Relaxed surfaces of CsK2Sn2Pd4 (Fmm2)

Miller indices refer to the conventional cell with roughly a = 4.6 Å, b = 33.8 Å, c = 8.0 Å. A slab's termination, or an adsorbate's site, needn't be the most stable one. Unless it was free, the lattice is the bulk crystal's, which may come from another functional.

A (010) slab (2 Cs, 4 K, 8 Pd and 4 Sn atoms), relaxed in PBEsol:
18
Lattice="4.577 0 0 0 8.0855 0 0 0 33.5022" pbc="T T F"
Cs 0 0.848 8.541
K 2.289 1.958 12.74
K 0 6.012 12.685
Pd 0 3.296 15.03
Pd 2.289 7.349 15.008
Sn 0 0.584 15.298
Sn 2.289 4.631 15.254
Pd 2.289 1.967 15.928
Pd 0 6.007 15.885
Pd 0 1.964 17.618
Pd 2.289 6.01 17.574
Sn 2.289 0.588 18.248
Sn 0 4.627 18.204
Pd 2.289 3.307 18.494
Pd 0 7.339 18.472
K 0 1.97 20.817
K 2.289 6.001 20.763
Cs 0 4.89 24.962

A (133) slab (5 Cs, 10 K, 20 Pd and 10 Sn atoms), relaxed in PBEsol with the first 14 atoms held:
45
Lattice="7.9674 0 0 -2.0513 17.473 0 0 0 26.9567" pbc="T T F"
Cs -1.518 14.595 11.939
Pd 5.2 6.559 12.742
Sn 2.525 7.174 12.834
K 3.221 1.526 12.89
Pd -0.123 7.43 12.9
Pd 5.872 3.805 13.347
Sn 0.553 4.066 13.387
K 5.193 9.706 13.37
Pd 3.228 4.669 13.542
Cs 2.505 14.132 14.215
Pd 1.256 6.096 15.017
Sn 6.548 6.711 15.11
K 7.244 1.063 15.166
Pd 3.9 6.967 15.175
K 4.351 5.411 6.166
Pd -0.208 7.408 8.188
Pd 4.998 7.668 8.237
Sn 2.399 8.114 8.337
K 5.25 10.611 8.637
Sn 0.676 4.969 8.831
Cs 2.32 15 8.829
Pd 6.002 5.293 8.917
Pd 3.247 5.687 9.089
K 7.245 2.1 10.398
Sn 6.466 7.635 10.523
Pd 1.216 7.052 10.552
Pd 3.827 8.048 10.708
Pd 1.925 4.258 11.107
Sn 4.577 4.495 11.065
K 1.2 10.196 11.05
Pd 7.255 5.135 11.347
Pd 1.865 3.313 15.599
Sn 4.504 3.515 15.626
Pd 7.184 4.21 15.706
K 1.261 9.231 15.689
Pd 5.196 5.608 17.196
Sn 2.581 6.306 17.418
Cs -1.571 13.636 17.366
Pd -0.049 6.244 17.478
K 3.263 0.739 17.646
Pd 5.908 2.985 17.819
K 5.4 8.709 17.855
Sn 0.537 3.582 17.961
Pd 3.189 3.822 17.981
Cs 5.707 4.91 20.421

A (110) slab (5 Cs, 10 K, 20 Pd and 10 Sn atoms), relaxed in PBEsol with the first 15 atoms held:
45
Lattice="8.0855 0 0 0 17.2745 0 0 0 27.1249" pbc="T T F"
Pd 6.048 9.021 11.705
Sn 0.621 9.637 11.787
Pd 3.332 9.898 11.822
K 6.034 12.202 12.13
Cs 0.582 16.668 12.727
K 6.034 3.859 13.324
Pd 3.332 6.163 13.632
Sn 0.621 6.425 13.666
Pd 6.048 7.04 13.749
Pd 2.006 8.718 13.973
Sn 4.664 9.334 14.055
Pd 7.374 9.595 14.09
K 1.992 11.899 14.398
Cs 4.624 16.365 14.995
K 1.992 3.556 15.592
Cs 3.382 8.35 6.364
K 5.937 4.515 8.71
Sn 0.484 7.241 9.077
Pd 3.236 6.739 9.159
Pd 5.875 7.543 9.186
Pd 2.16 9.272 9.452
Pd 7.515 9.773 9.459
Sn 4.765 9.907 9.518
K 1.841 12.345 9.639
Cs 4.706 16.875 9.589
K 1.898 4.218 10.868
Pd 7.362 6.473 11.343
Sn 4.642 6.703 11.397
Pd 1.958 7.342 11.508
Pd 7.398 5.761 15.858
Sn 4.675 6.005 15.903
Pd 1.973 6.77 15.982
Pd 6.023 8.345 16.194
Sn 0.634 9.121 16.329
Pd 3.359 9.327 16.356
K 5.953 11.463 16.881
K 5.906 3.234 18.133
Pd 3.358 5.823 18.162
Sn 0.6 6.011 18.237
Pd 6.068 6.248 18.198
Cs 0.695 15.99 18.15
Pd 2.019 8.199 18.46
Pd 7.402 8.625 18.546
Sn 4.639 8.403 18.579
K 1.828 11.048 19.335

A (110) slab (10 Cs, 20 K, 40 Pd and 20 Sn atoms), relaxed in PBEsol with the first 36 atoms held:
90
Lattice="16.171 0 0 0 17.2745 0 0 0 27.7217" pbc="T T F"
Pd 6.048 9.021 11.705
Pd 14.134 9.021 11.705
Sn 0.621 9.637 11.787
Sn 8.707 9.637 11.787
Pd 3.332 9.898 11.822
Pd 11.417 9.898 11.822
K 6.034 12.202 12.13
K 14.12 12.202 12.13
Cs 0.582 16.668 12.727
Cs 8.667 16.668 12.727
K 6.034 3.859 13.324
K 14.12 3.859 13.324
Pd 3.332 6.163 13.632
Pd 11.417 6.163 13.632
Sn 0.621 6.425 13.666
Sn 8.707 6.425 13.666
Pd 6.048 7.04 13.749
Pd 14.134 7.04 13.749
Pd 2.006 8.718 13.973
Pd 10.091 8.718 13.973
Sn 4.664 9.334 14.055
Sn 12.749 9.334 14.055
Pd 7.374 9.595 14.09
Pd 15.46 9.595 14.09
K 1.992 11.899 14.398
K 10.077 11.899 14.398
Cs 4.624 16.365 14.995
Cs 12.71 16.365 14.995
K 1.992 3.556 15.592
K 10.077 3.556 15.592
Pd 7.374 5.86 15.9
Pd 15.46 5.86 15.9
Sn 4.664 6.121 15.935
Sn 12.749 6.121 15.935
Pd 2.006 6.737 16.017
Pd 10.091 6.737 16.017
Cs 3.424 8.377 6.346
K 13.978 4.534 8.586
K 5.955 4.553 8.699
Sn 0.541 7.207 9.106
Sn 8.55 7.321 9.103
Pd 3.259 6.727 9.169
Pd 11.39 6.965 9.166
Pd 14.073 7.462 9.22
Pd 5.873 7.584 9.208
Pd 2.174 9.262 9.452
Pd 10.166 9.364 9.475
Sn 12.788 9.72 9.463
Pd 15.597 9.744 9.472
Sn 4.751 9.947 9.526
Pd 7.462 9.862 9.479
K 1.82 12.328 9.62
K 9.975 12.392 9.608
Cs 4.723 16.826 9.566
Cs 12.798 16.906 9.583
K 10.004 4.264 10.848
K 1.909 4.21 10.905
Pd 7.358 6.454 11.346
Pd 15.459 6.421 11.366
Sn 4.653 6.696 11.409
Sn 12.741 6.684 11.406
Pd 1.973 7.344 11.513
Pd 10.039 7.341 11.504
Pd 5.998 8.418 16.217
Pd 14.098 8.415 16.21
Sn 0.611 9.062 16.314
Sn 8.695 9.073 16.316
Pd 3.314 9.305 16.377
Pd 11.416 9.335 16.354
K 14.036 11.55 16.818
K 5.96 11.493 16.874
K 5.937 3.358 18.11
K 13.947 3.435 18.099
Cs 8.76 16.125 18.146
Cs 0.675 16.19 18.147
Sn 0.705 5.814 18.195
Pd 3.417 5.893 18.241
Pd 6.124 6.384 18.246
Sn 8.749 6.029 18.261
Pd 11.555 6.014 18.251
Pd 14.301 6.502 18.27
Pd 1.831 8.174 18.517
Pd 10.027 8.292 18.498
Sn 4.509 8.425 18.614
Sn 12.666 8.559 18.619
Pd 7.346 8.785 18.558
Pd 15.385 9.036 18.551
K 1.913 11.206 19.018
K 9.932 11.216 19.15
Cs 15.54 7.391 21.376

A (031) slab (4 Cs, 8 K, 16 Pd and 8 Sn atoms), relaxed in PBEsol with the first 19 atoms held:
36
Lattice="4.577 0 0 0 20.9825 0 0 0 31.8274" pbc="T T F"
Sn 0 20.227 12.728
Pd 0 16.846 13.49
K 2.289 14.175 13.74
Pd 2.289 20.52 14.217
Sn 2.289 17.831 14.425
Pd 0 1.026 14.788
Cs 0 9.683 15.194
Pd 0 19.139 15.196
K 0 4.485 15.65
Sn 2.289 1.581 16.027
Pd 2.289 19.183 16.789
K 0 16.512 17.039
Pd 0 1.874 17.516
Sn 0 20.168 17.724
Pd 2.289 3.363 18.087
Pd 2.289 0.493 18.495
Cs 2.289 12.02 18.493
K 2.289 6.822 18.949
Sn 0 3.918 19.326
Cs 0 4.148 7.666
Pd 0 16.622 8.808
K 0 20.61 8.944
Sn 2.289 17.929 9.405
Pd 2.289 15.293 9.748
Pd 0 18.24 11.006
Sn 0 15.431 11.182
Pd 2.289 19.744 11.442
Cs 2.289 6.987 11.468
Pd 2.289 16.88 11.967
K 2.289 2.125 12.297
Pd 0 0.396 20.106
K 2.289 18.82 20.292
Pd 2.289 4.04 20.736
Sn 2.289 1.429 21.055
Pd 0 2.699 21.643
K 0 0.259 23.572

A (031) slab (6 Cs, 12 K, 24 Pd and 12 Sn atoms), relaxed in PBEsol with the first 19 atoms held:
54
Lattice="4.577 0 0 0 20.9825 0 0 0 38.4254" pbc="T T F"
Sn 2.289 1.581 16.027
Pd 2.289 19.183 16.789
K 0 16.512 17.039
Pd 0 1.874 17.516
Sn 0 20.168 17.724
Pd 2.289 3.363 18.087
Pd 2.289 0.493 18.495
Cs 2.289 12.02 18.493
K 2.289 6.822 18.949
Sn 0 3.918 19.326
Pd 0 0.537 20.088
K 2.289 18.848 20.338
Pd 2.289 4.211 20.815
Sn 2.289 1.522 21.023
Pd 0 5.699 21.386
Pd 0 2.83 21.794
Cs 0 14.357 21.792
K 0 9.159 22.248
Sn 2.289 6.254 22.625
Cs 0 3.877 7.359
Pd 0 16.532 8.954
K 0 20.437 8.95
Sn 2.289 17.82 9.529
Pd 2.289 15.19 9.909
Cs 2.289 6.764 11.112
Pd 0 18.172 11.164
Sn 0 15.364 11.333
Pd 2.289 19.701 11.479
Pd 2.289 16.812 12.103
K 2.289 2.121 12.256
Sn 0 20.293 12.725
Pd 0 16.737 13.671
K 2.289 14.086 13.764
Pd 2.289 20.536 14.207
Sn 2.289 17.838 14.494
Pd 0 1.058 14.778
Cs 0 9.413 14.843
Pd 0 19.168 15.185
K 0 4.483 15.634
Pd 2.289 2.829 23.394
K 0 0.145 23.571
Pd 0 6.472 24.156
Sn 0 3.77 24.335
Pd 2.289 8.029 24.595
Pd 2.289 5.133 25.077
K 2.289 11.448 25.586
Cs 2.289 17.126 25.761
Sn 0 8.607 25.862
Pd 0 5.009 26.697
K 2.289 2.446 26.872
Pd 2.289 8.674 27.254
Sn 2.289 6.067 27.623
Pd 0 7.345 28.162
K 0 4.944 30.14

A (331) slab (7 Cs, 14 K, 28 Pd and 14 Sn atoms), relaxed in PBEsol with the first 23 atoms held:
63
Lattice="12.3423 0 0 0.4243 17.2693 0 0 0 26.4242" pbc="T T F"
Pd 2.849 9.831 11.335
Pd 6.822 6.301 11.627
Pd 5.519 8.889 11.719
Cs 12.489 16.67 11.718
K 9.478 3.931 11.821
K 5.505 12.071 12.134
Pd 9.492 7.112 12.242
Sn 8.131 9.44 12.288
Sn 12.104 6.432 12.649
Pd 10.795 9.636 12.821
Pd 2.425 6.106 13.113
Pd 1.122 8.693 13.205
Cs 8.092 16.474 13.205
K 5.081 3.736 13.308
K 1.108 11.876 13.621
Pd 5.095 6.917 13.728
Sn 3.734 9.245 13.775
Sn 7.707 6.237 14.136
Pd 6.398 9.441 14.307
Pd 10.37 5.91 14.6
Pd 9.068 8.498 14.692
Cs 3.695 16.279 14.691
K 0.684 3.54 14.794
Cs 10.396 5.545 6.721
K 8.454 9.649 7.261
Sn 1.016 6.851 8.214
Pd 11.594 8.755 8.32
K 5.831 4.582 8.681
Pd 3.577 7.063 8.745
Pd 1.919 9.314 8.793
K 1.888 12.331 9.098
Sn 4.513 9.669 9.228
Pd 6.175 7.6 9.29
Cs 4.784 16.92 9.435
Sn 8.653 6.901 9.704
Pd 7.149 10.065 9.93
Pd 11.297 6.629 10.093
Pd 9.794 9.213 10.241
K 1.558 4.129 10.382
Pd 1.602 7.31 10.81
Sn 12.453 9.589 10.757
Sn 4.216 6.598 11.199
Pd 0.713 6.763 15.183
Sn 11.636 9.121 15.249
K 8.885 11.582 15.302
Sn 3.363 5.957 15.607
Pd 1.949 9.369 15.777
Pd 6.054 5.848 16.151
Pd 4.559 8.358 16.163
K 8.45 3.355 16.497
Pd 8.728 6.384 16.689
Sn 7.156 8.468 16.718
K 4.559 11.401 16.713
Sn 11.306 5.933 17.124
Pd 9.858 8.829 17.245
Cs 11.907 16.317 17.25
Pd 1.66 5.875 17.614
Pd 12.458 8.213 17.579
K 4.113 3.406 18.06
Pd 4.331 6.462 18.095
Sn 2.633 8.404 18.155
K 12.205 11.122 18.391
Cs 7.088 15.559 18.41

A (023) slab (8 Cs, 16 K, 32 Pd and 16 Sn atoms), relaxed in PBEsol with the first 32 atoms held:
72
Lattice="4.577 0 0 -2.2885 51.9991 0 0 0 29.9069" pbc="T T F"
Pd 2.289 9.19 12.606
Sn 0 25.904 12.666
Pd 2.289 42.979 12.722
K 2.289 6.018 13.091
K 0 31.573 13.161
Pd 2.289 11.942 13.515
Sn 2.289 46.346 13.541
Cs 0 18.89 13.73
Pd 0 28.405 13.674
Pd 2.289 26.733 13.937
Sn 0 43.446 13.997
Pd 0 8.522 14.053
K 2.289 23.56 14.422
K 0 49.115 14.492
Pd 2.289 29.485 14.846
Sn 0 11.889 14.872
Pd 0 45.947 15.005
Cs 0 36.433 15.061
Sn 2.289 8.99 15.328
Pd 2.289 44.275 15.268
Pd 0 26.065 15.384
K 2.289 14.659 15.823
K 2.289 41.103 15.753
Sn 0 29.432 16.203
Pd 2.289 47.027 16.177
Pd 2.289 11.491 16.336
Cs 2.289 1.976 16.392
Pd 0 9.819 16.599
Sn 2.289 26.532 16.659
Pd 0 43.607 16.716
K 0 6.646 17.085
K 2.289 32.201 17.155
Pd 2.289 44.993 8.412
Pd 0 43.36 8.673
Sn 0 45.86 9.555
Pd 0 10.422 9.73
Pd 2.289 8.797 9.928
Sn 2.289 42.873 10.006
K 2.289 48.482 10.399
Sn 2.289 11.297 10.855
Pd 0 28.024 11.013
Pd 2.289 45.412 11.113
Sn 0 8.294 11.315
Pd 2.289 26.426 11.27
Pd 0 43.772 11.391
Cs 0 1.444 11.573
K 0 40.614 11.56
K 0 13.917 11.722
Sn 2.289 28.94 12.162
Pd 0 46.559 12.19
Pd 0 10.862 12.436
Pd 0 12.646 17.43
Sn 0 47.013 17.547
Pd 2.289 28.987 17.567
Pd 0 27.384 17.822
Pd 2.289 9.055 17.996
Sn 2.289 44.066 18.007
Cs 2.289 19.575 18.321
K 0 24.229 18.325
K 2.289 49.718 18.527
Sn 2.289 12.571 18.833
Pd 2.289 46.534 18.878
Pd 0 44.926 19.129
Sn 0 9.555 19.307
K 0 41.739 19.615
Cs 2.289 37.103 19.703
K 0 15.232 19.825
Pd 0 12.049 20.116
Pd 2.289 10.445 20.372
K 2.289 7.281 20.977
Cs 0 2.65 21.056
Cs 0 21.679 22.621

A (023) slab (12 Cs, 24 K, 48 Pd and 24 Sn atoms), relaxed in PBEsol with the first 32 atoms held:
108
Lattice="4.577 0 0 -2.2885 51.9991 0 0 0 35.2317" pbc="T T F"
Sn 2.289 8.99 15.328
Pd 2.289 44.275 15.268
Pd 0 26.065 15.384
K 2.289 14.659 15.823
K 2.289 41.103 15.753
Sn 0 29.432 16.203
Pd 2.289 47.027 16.177
Pd 2.289 11.491 16.336
Cs 2.289 1.976 16.392
Pd 0 9.819 16.599
Sn 2.289 26.532 16.659
Pd 0 43.607 16.716
K 0 6.646 17.085
K 2.289 32.201 17.155
Pd 0 12.571 17.508
Sn 0 46.974 17.534
Cs 2.289 19.519 17.723
Pd 2.289 29.033 17.667
Pd 0 27.361 17.931
Pd 2.289 9.151 18.047
Sn 2.289 44.075 17.991
K 0 24.189 18.416
K 2.289 49.744 18.486
Pd 0 30.114 18.84
Sn 2.289 12.518 18.865
Pd 2.289 46.576 18.999
Cs 2.289 37.061 19.055
Sn 0 9.618 19.322
Pd 0 44.904 19.262
Pd 2.289 26.693 19.378
K 0 41.731 19.747
K 0 15.287 19.817
Pd 2.289 44.934 8.484
Pd 0 43.314 8.734
Sn 0 45.821 9.602
Pd 0 10.375 9.813
Pd 2.289 8.76 10.044
Sn 2.289 42.802 10.064
K 2.289 48.428 10.386
Sn 2.289 11.271 10.917
Pd 0 28.018 11.089
Pd 2.289 45.35 11.186
Pd 2.289 26.406 11.344
Sn 0 8.24 11.39
Pd 0 43.723 11.44
Cs 0 1.345 11.589
K 0 40.551 11.586
K 0 13.887 11.691
Sn 2.289 28.918 12.212
Pd 0 46.54 12.212
Pd 0 10.815 12.514
Pd 2.289 9.176 12.731
Sn 0 25.889 12.678
Pd 2.289 42.888 12.769
Cs 0 18.835 12.944
K 2.289 5.991 13.022
K 0 31.529 13.043
Pd 2.289 12.008 13.524
Sn 2.289 46.397 13.58
Pd 0 28.459 13.775
Pd 2.289 26.824 14.043
Sn 0 43.417 14.04
Pd 0 8.395 14.101
K 2.289 23.632 14.286
Cs 0 36.354 14.367
K 0 49.164 14.482
Pd 2.289 29.615 14.845
Sn 0 11.923 14.898
Pd 0 45.945 15.007
Pd 0 47.724 20.1
Sn 2.289 30.1 20.177
Pd 0 12.097 20.339
Pd 2.289 10.463 20.593
Sn 0 27.117 20.639
Pd 2.289 44.152 20.664
Cs 0 2.663 20.937
K 2.289 7.249 21.061
K 0 32.859 21.174
Pd 2.289 13.262 21.433
Sn 2.289 47.678 21.495
Pd 0 29.625 21.645
Pd 2.289 28.013 21.899
Pd 0 9.678 21.99
Sn 0 44.641 21.973
Cs 0 20.2 22.272
K 2.289 24.78 22.384
K 0 50.33 22.586
Pd 2.289 30.799 22.747
Sn 0 13.205 22.831
Pd 0 47.14 22.786
Pd 2.289 45.548 23.033
Sn 2.289 10.168 23.301
Pd 0 27.215 23.296
Cs 0 37.731 23.596
K 2.289 42.44 23.797
K 2.289 15.857 23.924
Pd 2.289 12.665 24.116
Sn 0 30.726 24.142
Pd 0 11.069 24.364
Sn 2.289 27.692 24.607
K 0 7.891 24.975
K 2.289 33.375 25.194
Pd 2.289 30.186 25.427
Cs 2.289 3.294 25.56
Pd 0 28.59 25.675
K 0 25.413 26.285
Cs 2.289 20.809 26.9
Cs 2.289 39.461 27.97

A (311) slab (7 Cs, 14 K, 28 Pd and 14 Sn atoms), relaxed in PBEsol with the first 23 atoms held:
63
Lattice="12.3423 0 0 -3.9726 17.1386 0 0 0 26.6538" pbc="T T F"
Pd 1.122 9.186 11.65
Pd 2.425 6.6 11.783
K 1.108 12.392 11.788
K 5.081 4.256 12.182
Sn 3.734 9.785 12.17
Pd 5.095 7.462 12.325
Cs 3.695 16.872 12.473
Pd 6.398 10.026 12.683
Sn 7.707 6.819 12.79
Pd 9.068 9.12 13.148
Pd 10.37 6.534 13.281
K 9.054 12.326 13.286
K 0.684 4.19 13.68
Sn -0.663 9.719 13.668
Pd 0.698 7.396 13.823
Cs -0.702 16.806 13.97
Pd 2.001 9.96 14.181
Sn 3.31 6.754 14.288
Pd 4.671 9.054 14.646
Pd 5.973 6.469 14.779
K 4.657 12.261 14.784
K 8.629 4.124 15.178
Sn 7.283 9.653 15.165
Cs 6.025 5.424 6.971
K 4.034 9.541 7.148
Sn 8.975 6.881 8.337
Pd 7.209 8.789 8.275
Pd 9.875 9.383 8.717
K -2.606 12.369 8.691
K 1.428 4.683 8.934
Pd -0.807 7.147 8.852
Sn 0.117 9.784 9.124
Pd 1.792 7.724 9.347
Sn 4.261 7.029 9.817
Pd 2.751 10.239 9.778
Pd 5.393 9.387 10.147
Pd 6.911 6.822 10.224
Cs 8.354 17.126 10.293
Sn 8.054 9.811 10.638
K 9.491 4.343 10.731
Pd 9.563 7.556 10.888
Pd -1.558 10.162 11.205
Sn -0.176 6.851 11.332
Pd 8.673 7.334 15.294
Pd 9.919 9.994 15.666
Sn -1.022 6.604 15.784
Cs 7.306 16.926 15.79
Pd 0.185 9.043 16.129
Pd 1.666 6.538 16.328
K 0.197 12.137 16.447
Sn 2.785 9.227 16.659
Pd 4.328 7.126 16.819
K 4.087 4.083 16.913
Pd 5.491 9.595 17.157
Sn 6.91 6.728 17.299
Pd 8.09 9.022 17.585
Pd 9.626 6.698 17.796
K 7.912 12.041 18.012
Cs 3.058 16.196 17.962
Sn -1.732 9.26 18.122
Pd -0.039 7.322 18.221
K -0.246 4.299 18.483
Cs -1.696 16.583 19.372

A (155) slab (7 Cs, 14 K, 28 Pd and 14 Sn atoms), relaxed in PBEsol with the first 23 atoms held:
63
Lattice="12.1358 0 0 -1.3467 17.5414 0 0 0 27.2478" pbc="T T F"
Sn 9.374 8.502 11.599
K 9.83 2.83 11.661
Sn 7.216 5.471 11.706
Pd -0.143 7.778 11.995
Pd 9.835 5.96 12.371
Pd 0.299 4.99 12.655
Pd 2.457 8.535 12.663
K -0.148 10.913 12.679
K 5.515 2.499 13.149
Sn 5.058 8.171 13.088
Cs 9.361 15.434 13.105
Sn 2.9 5.14 13.194
Pd 7.677 7.446 13.483
Pd 5.519 5.628 13.859
Pd 8.119 4.659 14.143
Pd 10.277 8.204 14.151
K 7.673 10.582 14.168
K 1.199 2.167 14.637
Sn 0.743 7.84 14.576
Cs 5.045 15.103 14.593
Sn 10.721 4.809 14.682
Pd 3.362 7.115 14.971
Pd 1.204 5.297 15.348
K 10.346 6.903 6.854
Pd 3.327 8.67 8.124
Cs 6.666 3.638 8.157
Pd 1.151 6.957 8.446
Sn 5.897 9.042 8.676
Sn 3.708 6.108 8.77
Pd 8.386 8.268 9.093
K 9.035 11.192 9.175
Pd 6.325 6.543 9.438
Pd 11.084 8.392 9.494
Pd 8.978 5.757 9.73
K 1.998 3.259 10.101
Sn 11.573 5.779 10.146
Sn 1.544 8.959 10.118
Pd 4.225 8.062 10.628
Cs 1.709 15.89 10.934
Pd 2.051 6.292 10.98
K 4.187 11.206 10.986
Pd 4.622 5.214 11.174
Pd 6.785 8.978 11.231
Pd 3.784 4.326 15.613
Pd 5.948 7.978 15.602
K 3.339 10.264 15.608
Sn 8.574 7.59 16.096
Sn 6.394 4.448 16.188
Pd 11.139 6.813 16.398
K 9.214 1.911 16.475
Pd 8.968 5.041 16.761
Cs 0.712 14.722 16.815
Pd 11.621 4.165 17.123
Pd 1.638 7.365 17.147
K 11.315 9.918 17.137
Sn 4.225 7.277 17.535
K 4.283 1.71 17.619
Sn 2.018 4.694 17.778
Pd 6.809 6.506 17.771
Pd 4.632 4.803 18.181
Cs 8.065 14.349 18.419
K 6.714 9.631 18.492
Cs 10.506 5.954 19.645

A (371) slab (8 Cs, 16 K, 32 Pd and 16 Sn atoms), relaxed in PBEsol with the first 28 atoms held:
72
Lattice="12.3423 0 0 -3.124 17.9082 0 0 0 28.5485" pbc="T T F"
Pd 9.492 6.169 12.201
Sn -0.238 5.431 12.49
Sn 8.131 8.457 12.634
K 5.081 2.662 12.692
Pd 2.425 5.031 12.894
K 5.505 11.076 12.918
Pd 10.795 8.561 13.191
Cs 0.147 15.68 13.272
Pd 1.122 7.568 13.414
Pd 5.095 5.73 13.634
Sn 7.707 4.991 13.924
K 0.684 2.223 14.125
Sn 3.734 8.017 14.067
Pd 10.37 4.592 14.327
K 1.108 10.637 14.352
Pd 6.398 8.122 14.625
Cs 8.092 15.241 14.705
Pd 9.068 7.129 14.847
Pd 0.698 5.29 15.068
Sn 3.31 4.552 15.357
Sn -0.663 7.578 15.5
K 8.629 1.783 15.559
Pd 5.973 4.153 15.76
K 9.054 10.198 15.785
Pd 2.001 7.683 16.058
Cs 3.695 14.802 16.139
Pd 4.671 6.689 16.281
Pd 8.643 4.851 16.501
K 5.868 4.288 7.949
Cs 1.406 17.427 7.934
Sn 0.648 6.998 8.353
Pd 3.33 6.697 8.738
Pd 5.978 6.9 9.344
Pd 1.956 9.05 9.255
Cs 9.126 16.793 9.423
K 1.5 3.712 9.617
Sn 8.558 6.51 9.622
Sn 4.571 9.099 9.688
Pd 11.221 6.074 10.029
K 2.182 12.018 10.102
Pd 7.312 9.089 10.243
Pd 9.986 8.475 10.61
Pd 1.567 6.649 10.853
Sn 4.19 5.783 11.049
K 9.663 11.501 10.978
K 9.443 3.216 11.055
Sn 0.185 8.986 11.208
Cs 4.719 16.252 11.297
Pd 6.859 5.422 11.462
Pd 2.868 9.07 11.816
Pd 5.485 7.97 11.997
Sn 11.271 3.973 16.731
Sn 7.298 7.187 16.943
K 4.073 1.346 17.234
Pd 1.611 3.711 17.181
K 4.585 9.659 17.34
Pd 9.959 7.282 17.501
Pd 0.245 6.197 17.629
Pd 4.198 4.333 17.888
Sn 6.786 3.886 18.313
Sn 2.867 6.545 18.373
Cs -0.649 14.101 18.547
K 11.98 0.919 18.68
Pd 9.562 3.548 18.696
Pd 5.594 6.499 18.841
K 0.222 9.098 18.854
Pd 8.214 5.906 19.139
Pd -0.12 3.915 19.219
Sn 10.742 5.99 19.723
Cs 6.865 13.639 19.847
Pd 1.022 6.179 20.185
K 8 8.65 20.348

A (371) slab (12 Cs, 24 K, 48 Pd and 24 Sn atoms), relaxed in PBEsol with the first 28 atoms held:
108
Lattice="12.3423 0 0 -3.124 17.9082 0 0 0 34.2821" pbc="T T F"
Pd 0.698 5.29 15.068
Sn 3.31 4.552 15.357
Sn -0.663 7.578 15.5
K 8.629 1.783 15.559
Pd 5.973 4.153 15.76
K 9.054 10.198 15.785
Pd 2.001 7.683 16.058
Cs 3.695 14.802 16.139
Pd 4.671 6.689 16.281
Pd 8.643 4.851 16.501
Sn 11.255 4.113 16.791
Sn 7.283 7.139 16.934
K 4.232 1.344 16.992
Pd 1.576 3.714 17.194
K 4.657 9.758 17.218
Pd 9.946 7.243 17.492
Cs -0.702 14.362 17.572
Pd 0.274 6.25 17.714
Pd 4.246 4.412 17.935
Sn 6.858 3.673 18.224
K 12.178 0.905 18.425
Sn 2.886 6.699 18.367
Pd 9.522 3.274 18.627
K 0.26 9.319 18.652
Pd 5.549 6.804 18.925
Cs 7.244 13.923 19.005
Pd 8.219 5.811 19.147
Pd -0.151 3.972 19.368
Cs 1.432 17.473 7.559
K 5.904 4.268 7.99
Sn 0.672 6.912 8.347
Pd 3.335 6.668 8.756
Cs 8.98 16.893 8.806
Pd 1.92 9.004 9.235
Pd 5.981 6.903 9.356
K 1.512 3.673 9.66
Sn 8.559 6.551 9.653
Sn 4.531 9.071 9.682
Pd 11.205 6.134 10.045
K 2.156 11.982 9.97
Pd 7.272 9.102 10.287
Pd 9.951 8.536 10.65
K 9.617 11.546 10.746
Pd 1.57 6.636 10.876
K 9.467 3.263 11.038
Sn 4.194 5.753 11.064
Cs 4.746 16.336 11.074
Sn 0.162 8.966 11.199
Pd 6.862 5.414 11.463
Pd 2.848 9.056 11.806
Pd 5.466 7.941 12.006
Pd 9.483 6.215 12.239
Sn -0.249 5.465 12.488
Cs 0.186 15.826 12.524
K 5.11 2.644 12.641
Sn 8.138 8.524 12.686
K 5.476 11.045 12.736
Pd 2.417 4.979 12.9
Pd 10.803 8.628 13.24
Pd 1.093 7.601 13.441
Pd 5.089 5.692 13.649
Sn 7.707 5.001 13.922
K 0.652 2.243 14.06
Sn 3.723 8.004 14.066
Cs 8.186 15.245 14.162
Pd 10.374 4.605 14.33
K 1.058 10.695 14.286
Pd 6.386 8.121 14.63
Pd 9.068 7.139 14.868
Sn 2.461 3.231 19.654
Sn 10.821 6.251 19.808
K 7.767 0.418 19.892
Pd 5.113 2.813 20.028
K 8.18 8.862 20.138
Pd 1.127 6.382 20.356
Pd 3.802 5.404 20.558
Pd 7.779 3.525 20.763
Sn 10.414 2.678 21.045
Sn 6.41 5.818 21.23
Cs 2.924 13.433 21.155
K 3.199 0.024 21.483
Pd 0.74 2.351 21.46
K 3.781 8.446 21.619
Pd 9.086 5.866 21.8
Pd -0.639 4.872 21.967
Pd 3.383 3.153 22.183
Sn 6 2.185 22.436
Cs -1.774 12.876 22.504
Sn 1.993 5.438 22.654
Pd 8.693 2.001 22.911
K -0.73 7.819 23.139
K 7.846 17.424 23.113
Pd 4.67 5.552 23.22
Pd 7.259 4.43 23.345
Pd 11.32 2.499 23.576
Sn 1.551 2.117 24.015
Sn 9.889 4.642 24.078
Pd 4.266 1.803 24.395
Pd 0.28 4.721 24.535
K 7.331 7.316 24.591
K 3.329 17.073 24.638
Pd 2.915 4.179 24.836
Cs 6.268 12.191 24.777
Pd 6.931 2.15 24.93
Sn 5.435 4.227 25.448
Pd 8.048 4.408 25.915
K 2.732 6.9 26.085
Cs 1.416 11.726 26.116
